Relaxed surfaces of Ti4BN2 (Cmcm)

Miller indices refer to the conventional cell with roughly a = 3.1 Å, b = 9.9 Å, c = 10.2 Å. A slab's termination, or an adsorbate's site, needn't be the most stable one. Unless it was free, the lattice is the bulk crystal's, which may come from another functional.

A (130) slab (8 B, 16 N and 32 Ti atoms), relaxed in r2SCAN:
56
Lattice="6.7297 0 0 0 10.212 0 0 0 22.8691" pbc="T T F"
B 1.783 7.659 7.43
Ti 3.998 7.659 7.429
N 4.564 5.763 7.846
Ti 6.614 6.326 7.796
Ti 6.614 8.992 7.796
N 4.564 9.555 7.846
N 0.538 0.654 8.191
N 0.538 4.452 8.191
Ti 2.533 5.169 8.197
Ti 2.533 10.149 8.197
Ti 5.263 1.112 8.547
Ti 5.263 3.994 8.547
B 3.397 2.553 8.616
Ti 1.121 2.553 8.714
Ti 1.96 7.659 9.621
B 6.462 7.659 9.664
Ti 4.548 6.316 9.961
Ti 4.548 9.002 9.961
N 2.531 5.751 10.127
N 2.531 9.567 10.127
Ti 0.514 0.007 10.336
Ti 0.514 5.099 10.336
N 5.218 0.641 10.513
N 5.218 4.465 10.513
Ti 3.207 1.195 10.714
Ti 3.207 3.911 10.714
B 1.287 2.553 10.952
Ti 5.802 2.553 11.003
B 4.417 7.659 11.917
Ti 6.632 7.659 11.866
Ti 2.497 6.301 12.155
Ti 2.497 9.017 12.155
N 0.486 5.747 12.357
N 0.486 9.571 12.357
Ti 5.19 5.113 12.533
Ti 5.19 10.205 12.533
N 3.174 0.645 12.742
N 3.174 4.461 12.742
Ti 1.156 1.21 12.908
Ti 1.156 3.896 12.908
Ti 3.744 2.553 13.249
B 5.971 2.553 13.205
Ti 4.583 7.659 14.155
Ti 0.441 6.218 14.322
B 2.307 7.659 14.253
Ti 0.441 9.1 14.322
Ti 3.171 0.063 14.672
Ti 3.171 5.043 14.672
N 5.166 5.76 14.678
N 5.166 9.558 14.678
N 1.14 0.657 15.023
N 1.14 4.449 15.023
Ti 5.82 1.22 15.073
Ti 5.82 3.886 15.073
Ti 1.706 2.553 15.44
B 3.921 2.553 15.439

A (130) slab with H added as an adsorbate (8 B, 1 H, 16 N and 32 Ti atoms), relaxed in r2SCAN with the first 28 atoms held:
57
Lattice="6.7297 0 0 0 10.212 0 0 0 22.8691" pbc="T T F"
B 1.783 7.659 6.18
Ti 3.998 7.659 6.179
Ti 6.614 6.326 6.546
Ti 6.614 8.992 6.546
N 4.564 5.763 6.596
N 4.564 9.555 6.596
N 0.538 0.654 6.941
N 0.538 4.452 6.941
Ti 2.533 5.169 6.947
Ti 2.533 10.149 6.947
Ti 5.263 1.112 7.297
Ti 5.263 3.994 7.297
B 3.397 2.553 7.366
Ti 1.121 2.553 7.464
Ti 1.96 7.659 8.371
B 6.462 7.659 8.414
Ti 4.548 6.316 8.711
Ti 4.548 9.002 8.711
N 2.531 5.751 8.877
N 2.531 9.567 8.877
Ti 0.514 0.007 9.086
Ti 0.514 5.099 9.086
N 5.218 0.641 9.263
N 5.218 4.465 9.263
Ti 3.207 1.195 9.464
Ti 3.207 3.911 9.464
B 1.287 2.553 9.702
Ti 5.802 2.553 9.753
Ti 6.629 7.659 10.613
B 4.416 7.659 10.669
Ti 2.498 6.302 10.902
Ti 2.496 9.018 10.903
N 0.486 5.749 11.105
N 0.484 9.571 11.105
Ti 5.192 5.107 11.289
Ti 5.19 10.209 11.289
N 3.171 0.647 11.492
N 3.174 4.461 11.494
Ti 1.154 1.21 11.653
Ti 1.156 3.896 11.652
Ti 3.743 2.553 11.994
B 5.971 2.556 11.974
Ti 4.576 7.658 12.911
B 2.3 7.666 12.993
Ti 0.437 6.222 13.063
Ti 0.434 9.097 13.063
Ti 3.174 0.091 13.426
Ti 3.179 5.01 13.43
N 5.155 5.757 13.423
N 5.151 9.563 13.424
N 1.141 0.644 13.751
N 1.146 4.464 13.751
Ti 5.82 1.216 13.857
Ti 5.825 3.893 13.858
Ti 1.673 2.554 14.167
B 3.874 2.559 14.17
H 6.589 2.553 15.021

A (130) slab with H added as an adsorbate (8 B, 1 H, 16 N and 32 Ti atoms), relaxed in r2SCAN with the first 28 atoms held:
57
Lattice="6.7297 0 0 0 10.212 0 0 0 22.8691" pbc="T T F"
B 1.783 7.659 6.18
Ti 3.998 7.659 6.179
Ti 6.614 6.326 6.546
Ti 6.614 8.992 6.546
N 4.564 5.763 6.596
N 4.564 9.555 6.596
N 0.538 0.654 6.941
N 0.538 4.452 6.941
Ti 2.533 5.169 6.947
Ti 2.533 10.149 6.947
Ti 5.263 1.112 7.297
Ti 5.263 3.994 7.297
B 3.397 2.553 7.366
Ti 1.121 2.553 7.464
Ti 1.96 7.659 8.371
B 6.462 7.659 8.414
Ti 4.548 6.316 8.711
Ti 4.548 9.002 8.711
N 2.531 5.751 8.877
N 2.531 9.567 8.877
Ti 0.514 0.007 9.086
Ti 0.514 5.099 9.086
N 5.218 0.641 9.263
N 5.218 4.465 9.263
Ti 3.207 1.195 9.464
Ti 3.207 3.911 9.464
B 1.287 2.553 9.702
Ti 5.802 2.553 9.753
Ti 6.637 7.659 10.611
B 4.423 7.659 10.663
Ti 2.505 6.302 10.902
Ti 2.505 9.016 10.902
N 0.493 5.75 11.1
N 0.493 9.568 11.1
Ti 5.199 -0.001 11.284
Ti 5.199 5.107 11.284
N 3.186 0.649 11.492
N 3.186 4.457 11.492
Ti 1.166 1.209 11.648
Ti 1.166 3.897 11.648
B 5.971 2.553 11.968
Ti 3.737 2.553 12.071
Ti 4.608 7.659 12.894
B 2.334 7.659 13.004
Ti 0.458 6.228 13.062
Ti 0.458 9.09 13.062
Ti 3.174 0.024 13.407
Ti 3.174 5.082 13.407
N 5.186 5.762 13.418
N 5.186 9.556 13.418
N 1.157 0.644 13.766
Ti 5.867 1.212 13.809
Ti 5.867 3.894 13.809
N 1.157 4.462 13.766
Ti 1.72 2.553 14.153
B 3.94 2.553 14.315
H 3.262 2.553 15.374

A (130) slab with OH added as an adsorbate (8 B, 1 H, 16 N, 1 O and 32 Ti atoms), relaxed in r2SCAN with the first 28 atoms held:
58
Lattice="6.7297 0 0 0 10.212 0 0 0 22.8691" pbc="T T F"
B 1.783 7.659 6.18
Ti 3.998 7.659 6.179
Ti 6.614 6.326 6.546
Ti 6.614 8.992 6.546
N 4.564 5.763 6.596
N 4.564 9.555 6.596
N 0.538 0.654 6.941
N 0.538 4.452 6.941
Ti 2.533 5.169 6.947
Ti 2.533 10.149 6.947
Ti 5.263 1.112 7.297
Ti 5.263 3.994 7.297
B 3.397 2.553 7.366
Ti 1.121 2.553 7.464
Ti 1.96 7.659 8.371
B 6.462 7.659 8.414
Ti 4.548 6.316 8.711
Ti 4.548 9.002 8.711
N 2.531 5.751 8.877
N 2.531 9.567 8.877
Ti 0.514 0.007 9.086
Ti 0.514 5.099 9.086
N 5.218 0.641 9.263
N 5.218 4.465 9.263
Ti 3.207 1.195 9.464
Ti 3.207 3.911 9.464
B 1.287 2.553 9.702
Ti 5.802 2.553 9.753
Ti 6.63 7.659 10.613
B 4.417 7.659 10.671
Ti 2.501 6.301 10.9
Ti 2.498 9.018 10.901
N 0.488 5.749 11.106
N 0.485 9.571 11.105
Ti 5.192 0.001 11.29
Ti 5.195 5.103 11.291
N 3.171 0.647 11.49
N 3.173 4.46 11.492
Ti 1.151 1.214 11.652
Ti 1.153 3.893 11.652
Ti 3.745 2.552 11.991
B 5.968 2.554 11.984
Ti 4.575 7.659 12.913
B 2.297 7.67 12.992
Ti 0.441 6.221 13.061
Ti 0.437 9.101 13.06
Ti 3.178 0.099 13.424
Ti 3.188 4.987 13.432
N 5.157 5.755 13.425
N 5.153 9.564 13.428
N 1.155 0.636 13.721
N 1.159 4.472 13.722
Ti 5.809 1.215 13.865
Ti 5.814 3.893 13.864
Ti 1.657 2.555 14.193
B 3.821 2.583 14.158
O 6.625 2.551 15.32
H 6.226 2.559 16.192

A (130) slab with CO added as an adsorbate (8 B, 1 C, 16 N, 1 O and 32 Ti atoms), relaxed in r2SCAN with the first 28 atoms held:
58
Lattice="6.7297 0 0 0 10.212 0 0 0 22.8691" pbc="T T F"
B 1.783 7.659 6.18
Ti 3.998 7.659 6.179
Ti 6.614 6.326 6.546
Ti 6.614 8.992 6.546
N 4.564 5.763 6.596
N 4.564 9.555 6.596
N 0.538 0.654 6.941
N 0.538 4.452 6.941
Ti 2.533 5.169 6.947
Ti 2.533 10.149 6.947
Ti 5.263 1.112 7.297
Ti 5.263 3.994 7.297
B 3.397 2.553 7.366
Ti 1.121 2.553 7.464
Ti 1.96 7.659 8.371
B 6.462 7.659 8.414
Ti 4.548 6.316 8.711
Ti 4.548 9.002 8.711
N 2.531 5.751 8.877
N 2.531 9.567 8.877
Ti 0.514 0.007 9.086
Ti 0.514 5.099 9.086
N 5.218 0.641 9.263
N 5.218 4.465 9.263
Ti 3.207 1.195 9.464
Ti 3.207 3.911 9.464
B 1.287 2.553 9.702
Ti 5.802 2.553 9.753
B 4.423 7.662 10.646
Ti 6.641 7.66 10.589
Ti 2.52 6.297 10.886
Ti 2.493 9.02 10.88
N 0.51 5.758 11.09
N 0.484 9.579 11.089
Ti 5.214 5.103 11.277
Ti 5.182 10.208 11.27
N 3.156 0.629 11.528
N 3.197 4.451 11.517
Ti 1.175 3.9 11.645
Ti 1.151 1.219 11.66
B 5.959 2.552 12.02
Ti 3.745 2.53 12.134
Ti 4.586 7.651 12.849
Ti 0.492 6.282 13.037
B 2.305 7.714 12.972
Ti 0.424 9.101 13.038
N 5.204 9.486 13.287
N 5.223 5.809 13.365
Ti 3.192 5.047 13.467
Ti 3.127 10.204 13.495
N 1.055 0.631 13.755
Ti 5.931 3.996 13.793
N 1.175 4.519 13.753
Ti 5.722 1.165 13.933
Ti 1.682 2.539 14.16
B 3.926 3.231 14.438
C 3.618 1.782 14.497
O 4.164 0.703 15.154

A (130) slab with CO added as an adsorbate (8 B, 1 C, 16 N, 1 O and 32 Ti atoms), relaxed in r2SCAN with the first 28 atoms held:
58
Lattice="6.7297 0 0 0 10.212 0 0 0 22.8691" pbc="T T F"
B 1.783 7.659 6.18
Ti 3.998 7.659 6.179
Ti 6.614 6.326 6.546
Ti 6.614 8.992 6.546
N 4.564 5.763 6.596
N 4.564 9.555 6.596
N 0.538 0.654 6.941
N 0.538 4.452 6.941
Ti 2.533 5.169 6.947
Ti 2.533 10.149 6.947
Ti 5.263 1.112 7.297
Ti 5.263 3.994 7.297
B 3.397 2.553 7.366
Ti 1.121 2.553 7.464
Ti 1.96 7.659 8.371
B 6.462 7.659 8.414
Ti 4.548 6.316 8.711
Ti 4.548 9.002 8.711
N 2.531 5.751 8.877
N 2.531 9.567 8.877
Ti 0.514 0.007 9.086
Ti 0.514 5.099 9.086
N 5.218 0.641 9.263
N 5.218 4.465 9.263
Ti 3.207 1.195 9.464
Ti 3.207 3.911 9.464
B 1.287 2.553 9.702
Ti 5.802 2.553 9.753
Ti 6.638 7.662 10.6
B 4.425 7.655 10.655
Ti 2.506 6.307 10.889
Ti 2.505 9.012 10.883
N 0.495 5.754 11.095
N 0.492 9.576 11.098
Ti 5.196 0.004 11.281
Ti 5.204 5.111 11.27
N 3.183 0.643 11.503
N 3.188 4.458 11.5
Ti 1.174 1.208 11.661
Ti 1.167 3.904 11.656
B 5.972 2.548 12.002
Ti 3.746 2.55 12.055
Ti 4.595 7.657 12.879
Ti 0.454 6.248 13.045
B 2.328 7.681 12.986
Ti 0.461 9.072 13.043
Ti 3.16 0.011 13.408
Ti 3.175 5.057 13.414
N 5.175 5.785 13.406
N 5.174 9.525 13.403
N 1.167 4.509 13.725
N 1.188 0.606 13.758
Ti 5.898 1.133 13.841
Ti 5.852 3.938 13.828
Ti 1.601 2.582 14.217
B 3.857 2.764 14.387
C 5.054 2.372 15.176
O 6.387 2.688 15.34

A (130) slab (8 B, 16 N and 32 Ti atoms), relaxed in r2SCAN with the first 28 atoms held:
56
Lattice="6.7297 0 0 0 10.212 0 0 0 22.8691" pbc="T T F"
B 1.783 7.659 6.18
Ti 3.998 7.659 6.179
Ti 6.614 6.326 6.546
Ti 6.614 8.992 6.546
N 4.564 5.763 6.596
N 4.564 9.555 6.596
N 0.538 0.654 6.941
N 0.538 4.452 6.941
Ti 2.533 5.169 6.947
Ti 2.533 10.149 6.947
Ti 5.263 1.112 7.297
Ti 5.263 3.994 7.297
B 3.397 2.553 7.366
Ti 1.121 2.553 7.464
Ti 1.96 7.659 8.371
B 6.462 7.659 8.414
Ti 4.548 6.316 8.711
Ti 4.548 9.002 8.711
N 2.531 5.751 8.877
N 2.531 9.567 8.877
Ti 0.514 0.007 9.086
Ti 0.514 5.099 9.086
N 5.218 0.641 9.263
N 5.218 4.465 9.263
Ti 3.207 1.195 9.464
Ti 3.207 3.911 9.464
B 1.287 2.553 9.702
Ti 5.802 2.553 9.753
Ti 6.631 7.659 10.617
B 4.417 7.66 10.667
Ti 2.498 6.301 10.905
Ti 2.497 9.017 10.907
N 0.487 5.747 11.107
N 0.485 9.572 11.106
Ti 5.191 5.112 11.283
Ti 5.19 10.205 11.283
N 3.172 0.646 11.492
N 3.174 4.461 11.493
Ti 1.155 1.21 11.659
Ti 1.156 3.896 11.657
Ti 3.743 2.553 11.998
B 5.971 2.552 11.956
Ti 4.583 7.659 12.905
B 2.307 7.663 13
Ti 0.441 6.219 13.071
Ti 0.44 9.101 13.071
Ti 3.17 0.059 13.42
Ti 3.174 5.037 13.423
N 5.165 5.76 13.428
N 5.165 9.557 13.429
N 1.139 0.659 13.772
Ti 5.816 1.221 13.826
Ti 5.821 3.887 13.822
N 1.141 4.449 13.772
Ti 1.706 2.554 14.192
B 3.921 2.567 14.187

A (132) slab (12 B, 24 N and 48 Ti atoms), relaxed in r2SCAN:
84
Lattice="6.7297 0 0 -2.5911 11.1486 0 0 0 26.6735" pbc="T T F"
Ti 1.777 7.422 7.495
N -0.068 8.03 7.836
Ti 1.234 0.403 7.907
B 3.302 0.704 7.963
N 0.563 2.264 8.045
Ti 5.254 1.691 8.232
N 4.603 3.566 8.256
Ti 4.643 8.414 8.313
Ti 2.587 2.838 8.367
Ti -0.12 4.115 8.393
Ti 4.003 5.472 8.619
B 1.807 5.552 8.609
N 2.567 8.863 8.587
Ti 0.607 9.428 9.001
Ti -0.113 6.641 9.405
N 4.593 7.037 9.789
B -1.344 10.486 9.817
Ti 3.159 10.474 9.802
Ti 3.193 0.724 10.191
N 5.233 1.312 10.208
Ti 0.506 2.005 10.296
Ti 2.548 7.534 10.269
N 2.538 2.661 10.374
Ti 4.551 3.239 10.416
B -0.251 4.571 10.626
Ti 1.979 4.626 10.636
N 0.549 8.084 10.691
Ti -1.447 8.478 11.11
Ti 4.555 5.755 11.455
N 2.538 6.15 11.877
Ti 1.131 9.606 11.934
B 3.341 9.62 11.885
Ti -1.453 10.978 12.208
N 3.15 0.406 12.258
Ti 5.187 1.062 12.295
Ti 0.528 6.682 12.325
N 0.474 1.757 12.402
Ti 2.487 2.337 12.43
Ti -0.084 3.717 12.675
B 4.425 3.74 12.723
N -1.502 7.171 12.763
Ti 3.211 7.582 13.158
Ti 2.493 4.845 13.515
N 0.477 5.256 13.91
Ti -0.942 8.71 13.998
B 1.28 8.687 13.951
Ti 3.217 10.089 14.243
Ti 5.176 5.745 14.349
N -1.5 10.67 14.272
Ti 3.109 0.217 14.378
N 5.145 0.873 14.415
Ti 0.428 1.449 14.466
Ti 4.574 2.821 14.739
B 2.363 2.807 14.788
N 3.167 6.277 14.797
Ti 1.149 6.672 15.219
Ti 0.422 3.949 15.563
N 5.155 4.343 15.983
Ti 3.725 7.801 16.038
B -0.775 7.856 16.048
Ti 1.154 9.187 16.257
N 3.166 9.766 16.3
Ti 3.156 4.893 16.404
Ti -1.532 10.422 16.378
Ti 5.102 0.554 16.482
N 0.472 11.115 16.466
B 0.319 1.941 16.857
Ti 2.545 1.953 16.871
N 1.112 5.39 16.884
Ti -0.912 5.786 17.268
Ti 5.097 2.999 17.673
N 3.137 3.564 18.087
B 3.897 6.875 18.064
Ti 1.702 6.955 18.055
Ti -0.905 8.312 18.28
Ti 3.117 9.589 18.306
Ti 1.061 4.013 18.361
N 1.101 8.861 18.417
Ti 0.45 10.736 18.442
N -1.589 10.163 18.628
B 4.993 0.575 18.71
Ti 0.332 0.876 18.767
N -0.958 4.397 18.837
Ti 3.927 5.005 19.178

A (023) slab (8 B, 16 N and 32 Ti atoms), relaxed in r2SCAN with the first 23 atoms held:
56
Lattice="3.0469 0 0 1.5235 17.9969 0 0 0 25.5941" pbc="T T F"
Ti 1.523 9.337 11.016
N 3.047 10.731 11.325
N 3.047 1.908 11.446
B 3.047 7.552 11.45
Ti 1.523 12.202 11.554
N 1.523 4.5 11.663
B 3.047 16.853 11.659
N 3.047 13.673 11.784
Ti 1.523 15.067 12.093
Ti 3.047 0.192 12.58
Ti 1.523 2.693 12.638
Ti 3.047 5.238 12.956
Ti 1.523 7.782 13.273
Ti 3.047 10.283 13.332
Ti 3.047 13.405 13.819
N 1.523 14.799 14.128
N 1.523 5.976 14.249
B 1.523 11.619 14.253
Ti 3.047 16.27 14.357
B 3.047 2.923 14.461
N 3.047 8.567 14.466
N 1.523 17.741 14.587
Ti 1.523 1.138 14.896
Ti 1.523 14.998 7.576
Ti 3.047 17.61 7.646
Ti 3.047 2.209 7.774
Ti 3.047 5.309 8.254
N 1.523 6.624 8.423
N 3.047 15.794 8.622
N 3.047 0.443 8.766
B 1.523 3.435 8.764
N 1.523 9.558 8.947
Ti 3.047 8.077 8.967
B 1.523 12.714 9.105
Ti 3.047 10.971 9.236
Ti 3.047 14.092 9.829
Ti 1.523 16.639 9.816
Ti 1.523 1.239 10.082
Ti 3.047 3.714 10.473
Ti 1.523 6.193 10.532
Ti 1.523 4.283 15.381
Ti 3.047 6.759 15.44
Ti 1.523 9.234 15.809
Ti 3.047 11.855 16.086
Ti 1.523 14.362 16.209
B 3.047 15.855 16.626
Ti 1.523 17.52 16.646
Ti 3.047 2.407 16.947
N 1.523 0.936 16.963
B 1.523 7.048 17.15
N 3.047 10.057 17.094
N 1.523 12.523 17.207
N 1.523 3.86 17.492
Ti 3.047 5.17 17.658
Ti 3.047 8.296 18.113
Ti 1.523 10.845 18.172

A (012) slab (10 B, 20 N and 40 Ti atoms), relaxed in r2SCAN with the first 28 atoms held:
70
Lattice="3.0469 0 0 0 22.2416 0 0 0 26.5282" pbc="T T F"
B 0 4.326 11.409
Ti 1.523 15.873 11.629
Ti 1.523 19.031 11.718
N 0 20.453 11.849
N 0 1.188 11.934
Ti 0 8.256 11.897
Ti 1.523 10.82 11.892
Ti 0 13.384 11.886
Ti 1.523 21.941 11.892
Ti 1.523 2.609 12.065
Ti 1.523 5.768 12.154
B 0 17.315 12.374
N 1.523 14.314 12.97
N 0 11.715 13.081
B 1.523 8.714 13.677
Ti 0 20.261 13.897
Ti 0 1.178 13.986
N 1.523 2.6 14.117
Ti 0 4.088 14.16
N 1.523 5.576 14.202
Ti 1.523 12.645 14.165
Ti 0 15.209 14.16
Ti 1.523 17.772 14.154
Ti 0 6.998 14.333
Ti 0 10.156 14.422
B 1.523 21.703 14.642
N 0 18.702 15.238
N 1.523 16.104 15.349
Ti 0 4.578 7.574
N 1.523 5.534 8.382
N 0 2.986 8.597
Ti 0 11.535 9.442
Ti 0 14.684 9.486
N 1.523 16.006 9.483
Ti 1.523 9.008 9.618
N 1.523 18.967 9.639
B 1.523 22.042 9.605
Ti 1.523 3.801 9.67
Ti 0 6.316 9.683
Ti 0 1.323 9.806
Ti 0 17.514 9.841
Ti 0 20.4 9.778
B 1.523 12.897 10.226
N 0 9.914 10.66
N 1.523 7.352 10.79
B 0 13.121 15.979
Ti 1.523 2.395 16.098
Ti 1.523 5.493 16.31
N 0 6.996 16.39
Ti 1.523 8.492 16.435
Ti 0 17.04 16.431
Ti 0 22.147 16.447
N 0 9.995 16.493
Ti 1.523 19.543 16.507
Ti 1.523 11.426 16.589
B 0 3.837 16.734
Ti 1.523 14.585 16.696
N 1.523 0.897 17.532
N 0 20.5 17.717
B 1.523 17.54 18.087
Ti 0 1.867 18.437
Ti 0 6.945 18.391
Ti 0 10.039 18.534
Ti 0 12.927 18.481
B 1.523 8.366 18.719
N 1.523 11.464 18.676
Ti 1.523 21.468 18.724
N 1.523 14.431 18.845
Ti 0 15.753 18.843
Ti 0 18.877 18.92

A (133) slab (12 B, 24 N and 48 Ti atoms), relaxed in r2SCAN with the first 33 atoms held:
84
Lattice="6.7297 0 0 -0.5219 12.2189 0 0 0 25.7854" pbc="T T F"
Ti 1.454 6.802 10.946
B 5.958 6.793 10.959
Ti 2.069 9.763 11.088
Ti 3.206 0.505 11.231
B 5.432 0.514 11.218
N 0.05 10.189 11.616
Ti 0.635 1.817 11.731
N 2.641 2.386 11.842
Ti 4.66 3.039 12.023
Ti 4.025 7.781 11.952
Ti 4.774 10.516 12.094
N -0.05 3.693 12.204
Ti 1.956 4.262 12.315
N 2.019 8.109 12.43
B 3.889 5.565 12.828
Ti 6.115 5.574 12.815
Ti 0 8.535 12.957
Ti 0.615 11.496 13.1
B 2.841 11.504 13.087
N 4.711 8.961 13.485
Ti 5.296 0.589 13.6
N 0.572 1.158 13.711
Ti 1.956 6.553 13.821
Ti 2.591 1.811 13.892
Ti 2.705 9.288 13.963
N 4.61 2.465 14.073
Ti -0.113 3.034 14.184
N -0.05 6.881 14.299
B 1.819 4.337 14.697
Ti 4.046 4.346 14.684
Ti 4.66 7.307 14.827
B 0.772 10.276 14.956
Ti 5.275 10.268 14.969
Ti 0.752 3.061 7.543
Ti 6.594 0.121 7.646
B 2.8 3.391 7.647
N 4.727 0.377 7.986
N 0.054 4.893 8.004
Ti 4.75 4.309 8.098
Ti 2.785 0.755 8.24
Ti 1.291 10.142 8.274
Ti 2.075 5.43 8.404
N 4.102 6.155 8.431
Ti 6.107 6.678 8.656
N 6.137 10.641 8.676
Ti 3.512 7.97 9.131
B 1.304 8.071 9.079
B 0.773 1.712 9.264
Ti 4.157 11.067 9.296
Ti 5.255 1.761 9.386
N 2.106 11.401 9.664
Ti 2.682 3.021 9.852
N 4.707 3.636 9.999
Ti 6.088 9.034 10.049
Ti -0.007 4.282 10.175
Ti 0.155 11.775 10.245
N 2.021 4.913 10.348
Ti 4.032 5.49 10.501
N 4.08 9.324 10.538
N 2.654 7.73 15.394
Ti 2.695 11.579 15.414
N 4.709 12.151 15.56
Ti 0.518 0.61 15.74
Ti -0.099 5.308 15.697
Ti 0.646 8.077 15.825
N 2.533 1.23 15.928
Ti 4.54 1.811 16.046
N 4.68 5.651 16.295
B 6.442 2.928 16.477
Ti 1.926 3.122 16.585
Ti 2.523 6.029 16.759
B 5.438 9.01 16.818
Ti 3.237 9.09 16.791
N 0.547 6.505 17.13
Ti 0.645 10.412 17.248
N 2.643 10.916 17.482
Ti 4.672 11.649 17.51
Ti 4.473 4.028 17.603
Ti 5.487 6.984 17.617
Ti 2.54 0.55 17.828
N 2.663 4.403 17.803
N -0.036 12.188 17.9
B 4.52 1.451 18.293
Ti 6.567 1.794 18.317

A (136) slab (16 B, 32 N and 64 Ti atoms), relaxed in r2SCAN:
112
Lattice="6.7297 0 0 -1.0437 16.8627 0 0 0 25.6106" pbc="T T F"
Ti 4.864 3.901 7.529
N 1.463 15.139 7.544
N -0.006 4.491 7.78
Ti 5.361 0.932 7.917
Ti -0.328 15.544 7.906
B 0.708 1.151 8.061
Ti 1.922 4.87 8.249
Ti 3.384 11.113 8.275
Ti 1.44 13.404 8.321
N 4.043 5.422 8.432
Ti 5.54 8.891 8.38
Ti 2.685 1.972 8.729
B 3.495 9.053 8.658
N 1.475 11.315 8.719
N -0.519 13.565 8.653
Ti 6.027 5.902 8.929
N 4.739 2.528 8.969
Ti 2.2 16.052 9.11
Ti 4.277 13.683 9.25
B 4.431 16.167 9.312
Ti 0.026 3.031 9.383
Ti 1.456 9.367 9.533
Ti -0.477 11.605 9.45
B 1.289 6.982 9.638
Ti 3.51 7.039 9.593
N 2.026 3.609 9.791
N 4.167 11.772 10.012
Ti 0.653 0.256 10.129
Ti 4.032 4.1 10.138
N -0.58 9.535 10.113
N 2.658 0.761 10.384
B 2.292 14.286 10.463
Ti 2.175 11.929 10.629
Ti 0.057 14.289 10.576
Ti 4.695 1.28 10.732
Ti 4.133 9.767 10.769
Ti 6.108 7.591 10.932
Ti 1.458 5.225 11.04
B 5.968 5.212 11.092
N -0.029 1.875 11.188
N 2.098 9.959 11.375
Ti 4.246 15.345 11.442
Ti 1.974 2.372 11.458
N 4.081 7.738 11.482
N -0.468 15.841 11.769
Ti 0.114 10.126 11.944
B 0.225 12.48 11.859
Ti 4.73 12.495 11.881
Ti 2.069 7.957 12.12
Ti 1.568 16.379 12.098
Ti 4.043 5.813 12.268
B 3.898 3.426 12.388
Ti 6.127 3.437 12.383
N 4.627 0.098 12.52
Ti 6.627 0.586 12.84
N 2.026 5.951 12.85
N 0.043 8.198 12.761
Ti 2.172 13.563 12.77
N 4.172 14.051 13.091
Ti 2.672 10.712 13.228
B 4.901 10.723 13.222
Ti 4.756 8.335 13.342
Ti 0 6.192 13.49
Ti -0.542 14.632 13.512
Ti 4.069 1.653 13.73
Ti 1.955 4.022 13.667
B 1.844 1.668 13.752
N 1.493 15.17 13.842
N 4.718 6.41 14.129
N -0.029 4.189 14.236
Ti 0.096 11.776 14.153
Ti 3.509 15.666 14.169
N 2.099 12.273 14.422
B 2.831 8.936 14.519
Ti 0.612 8.924 14.571
Ti 2.691 6.558 14.678
Ti 4.666 4.382 14.842
Ti 4.104 12.868 14.879
Ti -0.106 2.219 14.982
Ti 0.969 16.722 15.034
B 5.463 16.726 15.147
N -0.589 13.387 15.226
N 2.649 4.613 15.498
Ti 4.767 10.048 15.473
Ti 1.417 13.892 15.482
N 4.632 2.376 15.599
N 0.043 10.54 15.82
Ti 5.289 7.109 16.018
B 0.78 7.166 15.973
Ti 0.613 4.781 16.077
Ti 2.546 2.544 16.161
Ti 2.043 11.117 16.228
B 3.324 14.844 16.299
Ti 4.522 0.465 16.361
Ti 5.555 14.959 16.501
N 4.06 11.62 16.642
Ti 2.772 8.247 16.682
N 0.594 2.834 16.891
Ti -0.616 12.176 16.882
N 2.589 0.584 16.958
B 5.304 5.096 16.952
Ti 3.259 5.257 17.23
N 4.756 8.726 17.178
Ti 0.629 0.744 17.289
Ti 5.415 3.036 17.335
Ti 0.147 9.278 17.361
B 1.361 12.998 17.55
Ti 3.438 13.217 17.694
Ti 1.354 15.467 17.705
N 2.076 9.658 17.83
Ti 3.935 10.247 18.081
N -0.438 15.872 18.067

A (012) slab (10 B, 20 N and 40 Ti atoms), relaxed in r2SCAN with the first 28 atoms held:
70
Lattice="3.0469 0 0 0 22.2416 0 0 0 26.5651" pbc="T T F"
N 0 2.939 11.07
B 1.523 22.179 11.666
Ti 0 11.484 11.886
Ti 0 14.643 11.975
Ti 0 6.432 12.149
Ti 1.523 8.996 12.143
N 1.523 16.065 12.106
Ti 0 17.553 12.149
Ti 1.523 3.868 12.154
N 1.523 19.041 12.191
Ti 0 20.463 12.322
Ti 0 1.38 12.411
B 1.523 12.927 12.631
N 0 9.925 13.227
N 1.523 7.327 13.338
B 0 4.326 13.934
Ti 1.523 15.873 14.154
Ti 1.523 19.031 14.243
Ti 0 8.256 14.422
Ti 1.523 10.82 14.417
Ti 0 13.384 14.411
N 0 20.453 14.374
Ti 1.523 21.941 14.417
N 0 1.188 14.459
Ti 1.523 2.609 14.59
Ti 1.523 5.768 14.679
B 0 17.315 14.899
N 1.523 14.314 15.495
Ti 0 2.751 7.419
Ti 0 5.876 7.472
N 1.523 7.199 7.475
N 1.523 10.184 7.615
Ti 1.523 0.215 7.678
Ti 0 8.682 7.836
Ti 0 11.477 7.841
B 1.523 4.094 8.233
N 0 1.135 8.649
N 1.523 20.92 8.848
Ti 1.523 7.055 9.624
Ti 1.523 10.215 9.749
Ti 1.523 2.112 9.821
N 0 11.665 9.812
B 0 17.709 9.847
Ti 0 4.606 9.882
Ti 1.523 13.224 9.879
N 0 14.63 9.871
Ti 0 21.724 9.876
Ti 1.523 16.082 10.039
Ti 1.523 19.236 10.079
B 0 8.499 10.356
N 1.523 5.531 10.982
N 0 11.699 15.628
B 1.523 8.773 16.081
Ti 0 20.32 16.36
Ti 0 4.123 16.465
Ti 0 1.222 16.562
N 1.523 2.658 16.67
Ti 1.523 12.674 16.737
Ti 0 15.246 16.71
Ti 1.523 17.826 16.684
N 1.523 5.638 16.822
Ti 0 6.963 16.822
Ti 0 10.125 16.863
B 1.523 21.763 16.915
N 0 18.802 17.764
N 1.523 16.182 17.936
B 0 13.456 18.172
Ti 1.523 19.738 18.707
Ti 0 17.156 18.957
Ti 1.523 14.565 19.144
